Relaxed surfaces of WN2 (P6422)

Miller indices refer to the conventional cell with roughly a = 5.9 Å, c = 6.5 Å. A slab's termination, or an adsorbate's site, needn't be the most stable one. Unless it was free, the lattice is the bulk crystal's, which may come from another functional.

A (10-10) slab (36 N and 18 W atoms), relaxed in r2SCAN with the first 20 atoms held:
54
Lattice="8.636 0 0 0.8247 8.5966 0 0 0 29.8289" pbc="T T F"
W 1.577 1.433 12.4
W 6.307 5.731 12.4
N 1.65 2.937 13.462
N 6.234 4.227 13.462
N 6.38 7.235 13.462
N 2.329 8.525 13.462
N 5.895 1.433 14.524
N 1.989 5.731 14.524
W 5.707 3.224 14.914
W 2.177 3.94 14.914
W 1.801 7.522 14.914
W 6.908 8.238 14.914
N 3.942 3.582 15.305
N 8.672 7.88 15.305
N 1.128 3.511 16.367
N 6.756 3.653 16.367
N 5.858 7.809 16.367
N 2.85 7.951 16.367
W 8.26 3.582 17.429
W 4.354 7.88 17.429
N 0.186 0.269 8.455
N 3.282 6.029 8.673
N 8.969 5.735 8.921
W 2.5 7.723 8.951
N 3.112 0.203 9.141
N 4.37 2.981 9.477
W 3.768 4.743 9.951
W 8.002 0.413 10.086
W 4.329 1.279 10.119
N 6.111 0.593 10.189
W 0.834 5.736 10.551
N 1.551 7.607 10.637
N 2.222 4.425 10.821
N 0.173 1.657 11.143
N 4.917 5.571 11.155
N 3.278 1.326 11.644
N 7.915 5.631 11.58
N 3.584 0.893 18.249
N 8.316 5.285 18.184
N 8.349 2.163 18.686
N 4.062 6.512 18.674
N 2.664 3.938 19.008
N 5.767 2.966 19.192
W 3.837 2.431 19.278
N 7.857 8.176 19.64
W 7.034 1.478 19.742
W 8.37 6.336 19.709
W 3.129 5.447 19.877
N 1.432 6.214 20.352
N 7.182 5.227 20.687
N 3.788 1.933 20.908
W 5.974 3.9 20.878
N 4.362 4.84 21.156
N 6.969 2.308 21.374

A (10-10) slab (36 N and 18 W atoms), relaxed in r2SCAN with the first 18 atoms held:
54
Lattice="6.3915 0 0 0 11.6154 0 0 0 28.7667" pbc="T T F"
N 3.196 1.84 12.4
N 1.065 3.968 12.4
N 3.196 7.647 12.4
N 1.065 9.776 12.4
W 2.131 2.904 13.462
W 2.131 8.712 13.462
N 1.065 1.84 14.524
N 3.196 3.968 14.524
N 1.065 7.647 14.524
N 3.196 9.776 14.524
N 5.326 0 15.586
N 5.326 5.808 15.586
W 0 1.452 15.977
W 4.261 4.356 15.977
W 0 7.26 15.977
W 4.261 10.163 15.977
N 5.326 2.904 16.367
N 5.326 8.712 16.367
N 1.238 1.021 6.804
N 1.237 6.834 6.805
N 0.466 1.345 7.657
N 0.466 7.155 7.66
W 1.932 0.19 8.54
W 1.933 5.998 8.539
N 1.071 4.676 9.428
N 1.071 10.482 9.428
N 3.163 1.118 9.493
N 3.165 6.925 9.492
N 5.32 2.931 10.601
N 5.32 8.739 10.603
W 0.017 4.367 10.945
W 0.017 10.175 10.945
W 4.266 1.466 10.956
W 4.266 7.273 10.957
N 5.341 0.012 11.312
N 5.342 5.82 11.313
N 1.075 1.068 17.431
N 3.174 4.731 17.412
N 1.074 6.875 17.431
N 3.174 10.539 17.412
W 1.927 5.607 18.454
W 1.926 11.414 18.453
N 0.651 4.398 19.017
N 0.649 10.205 19.015
N 2.671 0.517 19.985
N 2.673 6.328 19.984
W 5.785 4.111 20.319
W 5.787 9.919 20.322
N 5.054 2.422 20.364
N 5.058 8.23 20.37
W 4.353 0.757 20.671
W 4.354 6.566 20.673
N 5.332 5.318 21.634
N 5.334 11.129 21.634

A (10-12) slab (24 N and 12 W atoms), relaxed in r2SCAN with the first 13 atoms held:
36
Lattice="5.8077 0 0 0 11.9181 0 0 0 25.1999" pbc="T T F"
N 0 1.063 11.207
N 1.84 4.896 11.296
N 4.744 8.49 11.536
N 2.904 0.404 11.625
W 4.356 1.305 12.315
N 3.968 3.102 12.435
W 2.904 4.57 12.765
N 3.968 6.038 13.094
W 4.356 7.835 13.214
N 2.904 8.736 13.904
N 4.744 0.65 13.993
N 1.84 4.245 14.233
N 0 8.077 14.323
W 4.202 3.73 8.483
N 2.762 4.873 8.619
N 4.123 1.968 9.073
N 5.652 4.588 9.127
N 2.326 11.656 9.095
N 0.935 7.395 9.641
N 5.303 10.718 9.595
W 1.35 5.545 9.668
W 3.976 0.238 9.799
W 0.165 9.016 10.333
W 1.305 11.633 10.674
N 1.404 9.881 11.37
W 1.494 8.902 15.08
W 0.014 0.33 15.535
N 1.113 10.617 15.465
N 0.779 2.09 15.949
W 1.128 3.826 15.904
N 5.353 4.828 16.311
N 2.344 7.856 16.47
N 4.723 0.036 16.78
N 3.098 6.973 16.798
N 2.539 4.175 17.138
W 3.889 5.356 17.275

A (20-21) slab (60 N and 30 W atoms), relaxed in r2SCAN with the first 36 atoms held:
90
Lattice="5.8077 0 0 0 27.4739 0 0 0 26.4409" pbc="T T F"
N 1.84 8.533 11.089
N 4.744 22.27 11.089
N 2.904 3.893 11.244
N 0 17.63 11.244
W 4.356 5.027 11.27
W 1.452 18.764 11.27
N 1.064 1.521 11.452
N 3.968 15.258 11.452
W 0 0.141 12.05
W 2.904 13.878 12.05
N 3.968 12.498 12.649
N 1.064 26.235 12.649
W 1.452 8.992 12.83
W 4.356 22.729 12.83
N 0 10.126 12.857
N 2.904 23.863 12.857
N 4.744 5.486 13.012
N 1.84 19.223 13.012
N 4.744 0.743 13.429
N 1.84 14.48 13.429
N 2.904 9.84 13.584
W 4.356 10.975 13.61
N 0 23.577 13.584
W 1.452 24.712 13.61
N 1.064 7.469 13.792
N 3.968 21.206 13.792
W 0 6.089 14.391
W 2.904 19.826 14.391
N 1.064 4.709 14.989
N 3.968 18.446 14.989
W 4.356 1.203 15.171
N 2.904 2.337 15.197
W 1.452 14.94 15.171
N 0 16.074 15.197
N 4.744 11.434 15.352
N 1.84 25.171 15.352
W 3.767 11.338 8.145
N 2.293 12.444 8.114
N 0.788 22.839 8.393
N 4.609 0.959 8.533
N 1.855 7.28 8.568
N 3.209 25.385 8.647
N 3.44 9.709 8.765
N 0.142 14.859 8.775
N 0.309 25.754 8.764
N 2.266 2.517 8.904
N 5.243 15.835 9.035
W 1.573 24.452 8.989
N 5.2 12.043 9.068
W 0.87 13.17 9.142
W 4.526 26.59 9.135
W 4.095 2.535 9.211
W 2.905 8.025 9.662
W 0.539 22.137 10.128
N 5.488 3.787 10.151
N 3.996 6.493 10.36
N 1.221 20.438 10.422
W 1.457 3.011 10.476
W 4.391 16.729 10.478
N 2.857 17.868 10.464
N 1.479 23.68 10.664
N 1.672 13.316 10.794
N 4.576 26.751 10.932
N 1.672 20.69 15.509
N 4.576 6.651 15.647
N 4.383 23.76 15.777
N 5.761 2.099 15.977
W 1.487 3.238 15.963
W 4.361 16.956 15.965
N 4.125 27.002 16.019
N 1.093 13.473 16.081
N 2.584 16.18 16.29
W 3.443 25.304 16.313
W 0.001 11.941 16.779
W 1.191 17.432 17.23
W 3.774 6.797 17.298
W 1.622 20.851 17.306
N 2.339 4.132 17.406
N 2.296 7.924 17.373
N 5.17 17.45 17.537
W 4.477 22.989 17.452
N 3.046 5.108 17.665
N 0.536 10.258 17.676
N 3.213 21.687 17.677
N 0.306 22.056 17.794
N 4.759 12.687 17.873
N 1.705 19.008 17.908
N 3.692 24.602 18.048
N 5.197 7.522 18.327
W 0.863 8.629 18.296

A (10-13) slab (36 N and 18 W atoms), relaxed in r2SCAN with the first 21 atoms held:
54
Lattice="5.8077 0 0 2.9039 16.3868 0 0 0 26.3583" pbc="T T F"
N 5.808 0.121 11.141
W 5.808 7.955 11.294
N 5.808 15.789 11.446
N 1.84 3.887 11.86
N 6.872 9.349 11.86
W 4.356 0.177 12.274
W 7.26 11.102 12.274
N 3.968 1.93 12.689
N 4.744 7.393 12.689
N 5.808 11.877 13.103
W 2.904 3.324 13.255
N 2.904 11.158 13.408
N 3.968 4.718 13.822
N 7.647 15.642 13.822
W 4.356 6.471 14.236
W 4.356 11.933 14.236
N 1.84 2.761 14.65
N 3.968 13.686 14.65
N 2.904 7.246 15.065
W 2.904 15.079 15.217
N 5.808 6.527 15.369
N 2.698 8.983 8.038
W 4.168 9.677 8.482
N 3.763 11.494 8.731
W 4.227 3.159 8.807
N 5.2 15.492 8.845
N 4.089 1.345 9.136
N 8.159 14.599 9.12
N 2.806 4.259 9.152
N 5.686 3.844 9.612
W 6.832 15.925 9.599
W 2.912 12.844 9.698
N 4.756 8.706 9.972
W 1.381 4.699 10.306
W 4.2 15.281 10.452
N 6.787 6.487 10.608
N 7.438 12.047 10.662
N 4.115 13.509 10.955
N 4.974 10.846 15.541
N 0.853 0.287 15.859
W 1.115 2.033 16.186
W 1.435 7.237 16.282
N 5.334 2.906 16.746
N 8.067 14.231 16.658
N 6.509 8.692 17.133
W 5.598 10.497 17.249
N 2.287 5.934 17.402
N 2.511 2.178 17.471
N 3.046 5.002 17.557
N 6.949 11.606 17.576
W 3.85 3.339 17.763
W 2.692 12.639 17.853
N 4.135 11.281 18.05
N 2.496 13.217 19.423
